Relaxed structures: amorphous Sb50As12S22Se16

A learned potential made each cell by melting and quenching, and DFT then relaxed it at 0 K.

A cell of the glass, with its volume free (12 As, 22 S, 50 Sb and 16 Se atoms), relaxed in r2SCAN+rVV10:
100
Lattice="14.1501 0 0 0 14.1501 0 0 0 14.1501" pbc="T T T"
S 13.849 11.335 0.001
S 8.631 6.167 0.218
Se 11.059 8.929 0.381
Sb 3.817 6.877 0.536
Sb 2.837 2.17 1.07
Sb 7.419 8.151 1.095
Sb 13.848 9.172 1.177
As 10.734 3.143 1.438
S 2.421 9.937 1.481
Sb 1.483 12.255 1.505
As 0.198 1.691 1.666
Se 7.408 13.857 1.718
Sb 13.272 4.12 1.819
Se 6.878 2.996 2.143
S 5.571 6.664 2.224
Sb 8.964 11.822 2.281
As 11.201 13.301 2.374
Sb 9.105 5.011 2.548
S 3.049 4.117 2.595
S 11.182 6.6 2.897
Se 3.643 0.027 3.095
Se 5.511 10.705 3.338
Sb 10.031 1.415 3.358
Se 13.087 10.343 3.352
Sb 3.517 9.038 3.567
Sb 5.376 4.22 3.74
S 0.872 6.978 3.776
Sb 14.032 0.276 3.997
S 7.909 7.339 4.449
Sb 10.217 8.273 4.428
Sb 12.769 4.61 4.639
S 8.478 11.826 4.761
Sb 2.427 1.567 4.888
As 12.185 1.957 4.961
Sb 6.643 0.547 5.177
Sb 14.093 8.788 5.262
Sb 4.456 12.655 5.269
As 2.121 10.45 5.36
Sb 2.392 5.879 5.458
S 5.174 2.48 5.65
S 9.534 4.353 5.627
Sb 6.662 9.698 5.745
Sb 10.27 13.084 5.9
Se 0.704 3.985 6.12
S 4.898 7.914 6.095
Sb 7.401 5.421 6.152
Se 12.048 11.298 6.352
Sb 11.064 6.509 6.715
Sb 0.426 12.611 6.692
Se 2.855 0.006 7.033
S 1.722 7.186 7.399
S 5.478 11.218 7.368
Sb 3.319 9.263 7.506
Sb 11.3 1.728 7.568
Se 8.884 9.349 7.711
Sb 6.844 0.437 8.07
Se 12.508 8.193 8.246
As 7.494 3.095 8.299
As 11.919 4.169 8.427
Sb 8.671 6.802 8.47
Sb 9.302 13.236 8.631
Sb 13.608 0.421 8.675
Se 0.709 10.962 8.69
Se 4.147 4.752 8.882
Sb 1.364 2.563 9.131
Sb 12.248 10.62 9.322
Sb 7.883 10.883 9.602
As 5.207 8.191 9.885
Sb 9.447 4.14 9.95
As 5.843 3.555 10.085
As 13.651 4.147 10.209
S 3.7 12.169 10.307
Sb 3.29 6.482 10.698
Sb 13.614 7.364 10.74
Se 12.717 13.405 10.768
Sb 4.793 1.105 10.938
Sb 10.519 1.669 10.913
S 9.835 10.176 10.998
S 11.208 6.716 11.224
Sb 7.444 7.494 11.151
S 13.252 9.708 11.425
As 2.196 1.593 11.455
Sb 4.867 10.325 11.583
Sb 1.625 11.814 11.692
Se 7.779 13.324 11.936
Sb 7.214 4.84 12.109
Se 2.514 9.403 12.203
Sb 12.419 3.172 12.416
As 4.245 4.992 12.753
Sb 1.821 3.788 12.939
S 14.06 6.771 13.226
Sb 13.615 0.659 13.251
Sb 9.045 1.104 13.313
S 5.406 1.441 13.309
Sb 9.167 10.345 13.376
Sb 11.66 6.413 13.627
S 5.562 8.326 13.6
S 2.751 13.04 13.72
Sb 5.91 13.165 13.774
Sb 11.134 13.326 13.843

A cell of the glass, with its volume free (12 As, 22 S, 50 Sb and 16 Se atoms), relaxed in r2SCAN+rVV10:
100
Lattice="14.2804 0 0 0 14.2804 0 0 0 14.2804" pbc="T T T"
Se 9.918 4.413 0.323
S 0.413 7.37 0.389
Sb 3.56 1.747 0.475
S 7.405 1.776 0.479
S 3.75 5.16 0.627
Se 5.735 12.557 0.59
Se 4.007 8.961 0.709
As 13.742 1.066 0.765
Sb 6.618 8.769 1.111
As 1.718 12.476 1.58
Se 9.779 8.63 1.714
Sb 5.753 0.608 1.941
Sb 11.775 12.482 1.942
Sb 11.781 5.544 2.083
Sb 8.593 3.236 2.274
Sb 1.681 0.766 2.43
S 13.176 3.582 2.386
Se 6.876 6.446 2.391
Sb 1.656 7.97 2.448
As 10.348 1.242 2.63
Sb 12.219 9.682 2.559
Sb 8.587 11.969 2.735
Sb 4.443 5.696 2.935
Sb 5.952 10.724 3.277
Sb 0.975 10.705 3.468
Se 5.342 3.366 3.744
S 10.248 4.98 3.866
As 8.672 0.084 4.068
Se 13.955 7.148 4.078
S 1.844 4.113 4.246
Sb 11.904 2.679 4.363
Se 3.853 13.837 4.408
S 13.706 0.903 4.69
Sb 12.76 12.975 4.658
Se 7 8.962 4.98
As 9.643 11.188 5.093
As 11.613 9.711 5.168
Sb 3.087 8.137 5.4
Sb 3.467 2.846 5.625
Sb 9.972 7.547 5.602
Sb 2.248 12.44 5.742
As 10.328 13.452 5.725
Sb 1.266 5.934 5.823
S 6.49 12.45 6.009
Sb 5.424 6.68 6.279
Sb 12.079 5.822 6.514
Sb 7.578 3.128 6.7
Sb 7.819 10.464 6.998
S 9.928 2.478 7.083
As 3.918 10.765 7.121
Se 3.898 4.761 7.424
S 8.172 5.424 7.36
Sb 6.532 0.004 7.572
As 1.996 9.262 7.56
S 1.316 2.156 7.713
S 13.216 7.448 8.029
Se 9.448 8.303 8.021
Sb 13.495 11.608 8
As 10.806 11.508 8.316
Sb 0.006 4.074 8.54
Sb 10.276 4.545 8.495
Se 5.661 8.039 8.484
S 13.416 14 8.496
S 4.272 14.199 8.577
S 6.631 2.635 8.963
Sb 11.013 14.029 9.16
Sb 3.222 7.631 9.335
Sb 3.779 11.997 9.555
As 7.921 13.247 9.617
Sb 2.763 2.373 9.783
S 12.549 2.71 9.816
Sb 11.708 7.633 9.962
Sb 6.538 11.032 10.038
Sb 6.174 4.81 10.073
S 1.503 4.454 10.432
S 13.913 10.949 10.4
Sb 11.478 10.481 10.705
Sb 9.156 2.339 10.978
S 3.459 9.219 11.201
Sb 1.151 0.548 11.472
S 13.762 7.237 11.49
Sb 7.137 0.42 11.742
Se 8.287 4.711 11.662
Se 4.803 3.445 11.886
Se 11.351 13.696 11.862
Sb 12.609 3.881 12.011
Se 8.928 8.741 11.951
S 5.912 6.928 12.564
As 3.52 0.088 12.678
Sb 0.18 9.1 12.85
Sb 7.476 10.775 12.818
Sb 3.523 7.299 12.975
Sb 10.81 2.057 13.338
Sb 0.648 2.702 13.283
Sb 9.098 13.236 13.259
S 12.211 9.901 13.589
Sb 10.722 7.92 13.668
Sb 6.07 4.745 13.813
Sb 3.415 12.002 13.752
Sb 13.889 12.806 14.22

A cell of the glass, with its volume free (12 As, 22 S, 50 Sb and 16 Se atoms), relaxed in r2SCAN+rVV10:
100
Lattice="14.2272 0 0 0 14.2272 0 0 0 14.2272" pbc="T T T"
Sb 1.208 5.588 0.22
Sb 0.351 12.114 0.305
Se 2.846 13.031 0.344
Se 10.604 2.454 0.428
Sb 4.609 10.291 0.37
Se 3.471 2.474 0.524
As 7.618 12.909 0.465
Sb 11.29 14.168 0.591
Sb 6.611 5.042 0.664
S 11.788 11.218 0.686
S 13.614 6.729 1.489
S 13.942 3.062 1.563
Sb 7.629 2.566 1.894
Sb 11.048 8.632 1.991
S 2.694 5.825 2.17
S 9.063 10.095 2.244
Se 1.878 9.55 2.439
S 5.648 10.431 2.576
Sb 11.934 3.91 2.708
Sb 7.326 8.396 2.739
Sb 0.685 1.232 2.819
Sb 4.823 2.405 2.789
Se 9.7 6.531 2.842
Sb 5.365 13.829 2.838
S 12.781 14.223 3.124
As 9.363 0.006 3.254
Sb 0.921 7.036 3.423
S 6.427 5.186 3.79
Sb 0.005 10.825 3.783
Se 12.536 8.894 4.242
Se 3.295 12.934 4.277
Sb 11.203 1.554 4.44
Se 13.556 4.836 4.74
Sb 10.064 11.984 4.727
Sb 3.483 9.985 4.79
Sb 7.298 0.123 4.961
S 7.368 8.533 5.2
Sb 1.016 2.854 5.263
Sb 8.405 6.211 5.337
Se 7.549 11.771 5.42
Se 3.611 7.29 5.506
Sb 4.899 4.603 5.551
Se 9.361 3.381 5.75
S 1.217 10.21 5.86
Sb 2.833 0.108 6.45
S 5.657 2.346 6.609
Sb 0.239 13.115 6.593
Sb 13.231 1.632 6.908
S 10.876 12.925 6.876
Sb 10.275 9.566 6.986
S 6.53 5.595 7.251
Sb 1.777 6.813 7.304
Se 10.286 7.016 7.264
As 4.185 10.585 7.637
Sb 7.622 3.32 7.712
Sb 11.997 4.215 7.744
S 2.361 4.452 7.789
Sb 9.204 14.183 8.38
Sb 6.035 8.803 8.497
As 8.265 10.304 8.639
Sb 4.585 13.038 8.552
Sb 2.026 9.813 9.135
S 10.55 2.996 9.348
S 2.992 7.473 9.322
Sb 0.094 12.836 9.408
As 14.189 1.558 9.496
Sb 4.226 4.134 9.472
Sb 11.752 10.182 9.471
S 3.304 1.845 9.633
Sb 14.215 4.47 9.727
Sb 13.446 7.857 9.973
S 10.918 13.771 10.125
Sb 7.392 12.74 10.165
As 9.504 8.895 10.262
Se 7.112 1.176 10.37
As 2.686 12.961 10.493
Sb 11.133 6.259 10.62
S 5.809 9.613 10.805
Se 6.996 6.056 10.893
Sb 11.915 1.744 10.966
Sb 1.792 2.263 11.62
As 2.705 10.728 11.57
As 3.079 4.704 11.843
Sb 4.974 7.518 11.855
Se 12.75 4.563 11.95
As 0.297 11.041 12.084
Sb 8.864 1.803 12.365
Sb 3.753 0.299 12.643
Sb 9.403 13.091 12.598
Sb 8.506 5.006 12.727
Sb 13.794 8.568 12.776
Sb 8.863 9.379 12.833
As 11.088 10.928 12.821
Sb 5.174 3.44 12.958
S 1.813 7.741 13.251
S 6.143 11.861 13.328
Sb 10.493 7.031 13.363
Se 13.567 0.059 13.492
As 6.917 1.021 14.055
S 5.786 8.072 14.085

A cell of the glass, with its volume free (12 As, 22 S, 50 Sb and 16 Se atoms), relaxed in r2SCAN+rVV10:
100
Lattice="14.318 0 0 0 14.318 0 0 0 14.318" pbc="T T T"
Sb 0.188 9.202 0.024
Sb 2.838 7.949 0.25
As 6.205 6.884 0.515
Sb 9.106 11.123 0.694
Se 1.488 0.337 0.775
Sb 6.162 1.404 0.838
Sb 13.353 1.891 0.812
Se 11.104 3.639 0.792
Sb 4.289 10.364 0.824
Se 8.228 14.212 1.035
Sb 8.7 6.225 1.136
Sb 10.474 8.559 1.245
Se 3.63 3.319 1.253
S 13.501 6.786 1.488
Sb 1.132 5.041 1.569
As 6.488 9.044 1.675
S 12.267 0.006 2.012
S 0.96 11.239 2.13
S 4.833 14.283 2.403
Se 7.385 3.562 2.719
Sb 2.779 1.322 2.77
As 14.117 3.201 3.033
Sb 9.451 1.951 3.35
Sb 11.922 4.895 3.366
Sb 2.047 7.99 3.432
Sb 3.032 10.687 3.417
Sb 4.336 6.251 3.508
Sb 7.51 12.93 3.665
Se 9.92 8.669 3.834
S 9.97 12.66 3.82
Sb 13.882 13.973 3.828
Sb 13.482 11.016 3.874
Sb 8.253 6.578 4
As 6.131 8.233 3.99
Sb 5.816 2.437 4.512
S 10.449 3.646 4.889
As 7.82 0.811 5.224
S 12.389 0.794 5.41
S 13.135 6.087 5.52
S 3.182 5.701 5.661
Se 0.646 10.605 5.915
S 7.393 11.378 5.861
Sb 11.957 8.305 6.008
Sb 9.78 11.427 5.98
Se 3.758 0.352 6.142
S 6.338 4.161 6.257
Sb 1.723 7.988 6.307
Sb 14.212 3.747 6.528
Se 3.949 9.382 6.679
Se 9.786 7.648 7.229
Sb 5.768 7.572 7.304
Sb 12.355 13.492 7.28
Sb 4.131 4.06 7.475
S 9.929 13.37 7.547
Sb 1.905 13.452 7.672
Sb 5.708 14.094 7.815
As 11.966 3.172 7.907
As 0.717 1.513 8.071
Sb 8.66 2.909 8.107
S 12.688 9.259 8.379
As 0.8 5.175 8.652
Sb 5.714 11.018 8.659
S 6.961 8.899 9.006
As 12.825 1.124 9.065
As 4.354 6.148 9.08
Sb 6.083 2.26 9.232
S 8.673 5.084 9.375
S 1.783 9.208 9.437
Sb 10.812 8.178 9.609
S 14.298 12.684 9.776
Sb 12.707 4.89 9.874
S 7.464 12.4 9.896
Sb 3.634 13.82 9.926
Sb 1.853 3.032 9.977
Se 9.851 1.673 10.15
Sb 14.078 10.079 10.62
Sb 1.996 7.131 10.8
Sb 10.074 10.893 10.849
Sb 4.029 11.141 10.982
Sb 5.845 4.953 11.077
Sb 7.588 1.118 11.455
Sb 9.742 4.419 11.498
Sb 13.81 2.828 11.696
Sb 0.098 13.579 12.044
S 14.173 7.902 12.118
Sb 6.611 7.566 12.238
Sb 6.508 12.158 12.198
Se 9.197 6.912 12.258
S 3.667 8.287 12.263
S 11.658 9.926 12.532
Se 3.773 4.806 12.615
As 8.231 10.152 12.663
S 12.004 13.587 12.66
Se 1.171 11.265 12.833
Se 4.884 0.611 12.871
Se 7.706 3.363 12.874
Sb 2.897 2.297 13.234
As 0.419 4.83 13.241
Sb 12.303 5.714 13.912
Sb 11.899 11.717 14.264

A cell of the glass, with its volume free (12 As, 22 S, 50 Sb and 16 Se atoms), relaxed in r2SCAN+rVV10:
100
Lattice="14.2265 0 0 0 14.2265 0 0 0 14.2265" pbc="T T T"
As 10.803 6.44 0.026
Sb 10.639 2.382 0.288
S 3.671 5.805 0.412
Se 6.387 7.902 0.551
Sb 1.679 11.672 0.597
Se 2.758 1.834 0.708
Se 0.362 7.694 0.906
Se 12.262 13.235 0.99
S 6.894 1.291 1.236
Sb 13.176 10.724 1.316
Sb 9.251 4.699 1.375
S 13.321 4.106 1.485
S 9.124 10.545 1.463
Sb 0.111 0.815 1.652
Se 3.285 10.094 1.945
Sb 6.596 10.577 1.975
Sb 12.567 6.376 2.07
Sb 5.034 14.011 2.105
S 1.622 13.337 2.528
Sb 10.321 13.634 2.799
Sb 6.32 6.793 2.943
Sb 3.498 5.861 2.952
Sb 4.683 2.374 3.402
Sb 1.758 8.228 3.407
S 11.197 1.602 3.617
Se 6.61 12.708 3.704
Se 13.772 10.794 3.853
Sb 10.498 4.831 4.036
S 9.487 7.077 4.108
Se 6.42 9.112 4.142
Sb 11.326 8.78 4.251
S 2.431 2.318 4.44
Sb 13.46 1.034 4.452
Se 0.191 6.054 4.576
Sb 12.225 12.658 4.947
Sb 7.989 3.667 5.045
Sb 2.439 11.564 5.28
As 8.93 0.578 5.74
S 2.473 9.129 5.812
As 5.55 2.081 5.944
S 7.055 5.718 6.006
S 3.716 5.814 6.05
Sb 13.252 7.739 6.219
Sb 8.651 11.249 6.18
Sb 3.108 1.136 6.577
Sb 1.597 4.522 6.552
As 6.747 0.099 6.778
As 10.749 9.743 6.774
S 4.375 11.855 6.859
Sb 0.166 11.764 7.096
As 9.26 7.828 7.195
Sb 4.831 9.467 7.24
As 10.173 13.233 7.166
Sb 9.525 2.717 7.267
Sb 11.229 5.981 7.303
Sb 5.331 4.704 7.538
S 13.227 3.453 7.615
As 12.55 1.315 7.726
S 1.033 6.21 8.276
Se 7.294 10.737 8.293
As 0.362 14.104 8.432
Se 2.792 2.886 8.46
Sb 7.471 1.565 8.957
S 5.764 6.868 9.176
Sb 3.175 13.294 9.234
Se 3.388 9.177 9.441
Sb 1.501 10.954 9.633
Sb 14.059 4.658 9.748
S 13.342 8.841 9.699
Sb 9.297 13.68 9.659
Sb 8.843 8.251 9.795
Sb 8.227 5.366 9.922
As 11.848 6.258 9.939
Sb 11.23 10.103 10.049
As 13.22 13.025 10.198
Sb 11.644 1.045 10.289
Se 5.669 12.94 10.396
Se 10.552 4.278 10.703
Sb 6.113 10.348 11.177
Sb 4.89 6.275 11.402
Sb 4.913 2.421 11.513
S 1.461 6.478 11.622
S 2.557 13.304 11.723
Se 0.4 2.089 11.967
S 8.297 11.29 11.99
S 7.248 5.684 12.226
Sb 13.852 8.227 12.186
Sb 8.717 2.056 12.4
Sb 0.307 13.751 12.418
S 1.276 9.93 12.509
Se 11.556 10.43 12.684
Sb 5.155 14.005 12.795
As 2.539 2.927 12.889
S 4.912 10.838 13.22
Sb 12.267 4.395 13.306
Sb 9.203 9.476 13.456
Sb 4.009 8.502 13.629
Sb 6.548 3.488 13.694
Sb 1.351 5.322 13.831
Sb 7.922 13.886 13.798

A cell of the glass, with its volume free (12 As, 22 S, 50 Sb and 16 Se atoms), relaxed in r2SCAN+rVV10:
100
Lattice="14.4237 0 0 0 14.4237 0 0 0 14.4237" pbc="T T T"
Sb 0.254 8.483 0.407
Sb 1.199 12.61 0.455
Sb 10.894 8.487 0.867
Sb 13.71 4.259 1.086
As 13.683 14.354 1.063
S 1.35 2.955 1.175
Sb 9.604 13.878 1.155
Sb 6.181 10.172 1.275
Se 3.542 10.17 1.391
Sb 6.362 2.28 1.62
Sb 12.004 12.488 1.982
Sb 5.986 5.226 2.148
Se 9.706 6.504 2.155
S 9.691 10.107 2.328
Sb 4.169 13.584 2.274
Sb 10.799 1.809 2.428
S 6.38 12.38 2.367
Se 3.446 5.252 2.661
S 0.039 5.571 3.036
Sb 0.97 9.215 3.093
S 4.822 1.301 3.319
Sb 6.484 8.435 3.653
As 8.652 2.413 3.904
Sb 3.292 7.507 4.021
Se 11.852 0.1 4.122
Sb 9.375 8.44 4.138
S 13.171 8.753 4.143
Se 0.728 13.041 4.198
Sb 12.404 6.087 4.322
Sb 14.296 1.106 4.689
S 12.238 3.538 4.834
S 3.486 10.684 4.962
Sb 3.217 13.108 5.002
Sb 7.813 0.144 5.075
Sb 6.069 10.771 5.287
Se 6.972 5.612 5.661
Sb 10.016 3.761 5.833
Sb 4.674 4.234 5.788
Se 9.081 10.842 5.838
S 2.568 2.182 6.012
Sb 1.056 4.341 6.315
As 2.979 6.271 6.37
Sb 14.386 8.569 6.506
S 13.476 6.279 6.613
S 6.58 1.541 6.704
Sb 9.938 13.822 6.818
Sb 13.152 12.822 6.928
S 13.945 0.726 7.08
Sb 5.315 8.946 7.395
S 12.322 9.578 7.481
As 10.397 1.905 7.662
S 9.233 7.609 7.929
Sb 6.932 6.646 8.031
Sb 3.572 1.627 8.183
Se 0.874 11.669 8.158
S 4.609 3.881 8.3
Sb 9.402 10.077 8.253
As 6.244 12.708 8.556
Sb 7.953 2.077 8.712
As 6.785 10.38 9.084
Sb 1.609 4.683 9.194
Se 0.638 7.924 9.334
Se 12.087 12.818 9.342
Sb 13.452 10.419 9.533
Sb 2.827 9.3 9.566
Sb 8.459 13.789 9.613
S 1.762 2.255 9.742
Se 13.487 4.813 9.901
Sb 12.714 2.351 10.01
Sb 10.229 6.308 10.556
Se 4.43 7.541 10.555
Sb 4.6 13.381 10.638
S 10.415 2.954 10.834
S 7.88 5.9 11.157
Sb 0.149 13.512 11.308
Se 10.245 8.819 11.355
Sb 6.221 9.407 11.565
As 2.393 10.333 12.013
Sb 5.915 2.583 12.097
Sb 10.624 12.092 12.113
Sb 6.829 14.336 12.13
As 4.571 11.372 12.381
As 13.47 2.548 12.632
S 2.291 5.192 12.787
Sb 14.172 10.933 12.928
Se 11.308 5.873 13.012
S 1.982 13.99 12.993
As 10.396 0.101 13.126
As 12.909 0.231 13.199
Sb 2.017 2.798 13.247
Sb 10.938 3.302 13.228
Sb 0.005 6.032 13.189
Sb 8.154 11.286 13.338
As 8.986 8.74 13.395
S 7.905 3.133 13.475
Sb 8.09 5.718 13.624
Sb 2.967 8.479 13.875
Se 5.575 6.034 14.122
Se 4.465 1.843 14.214
S 11.855 11.154 14.156
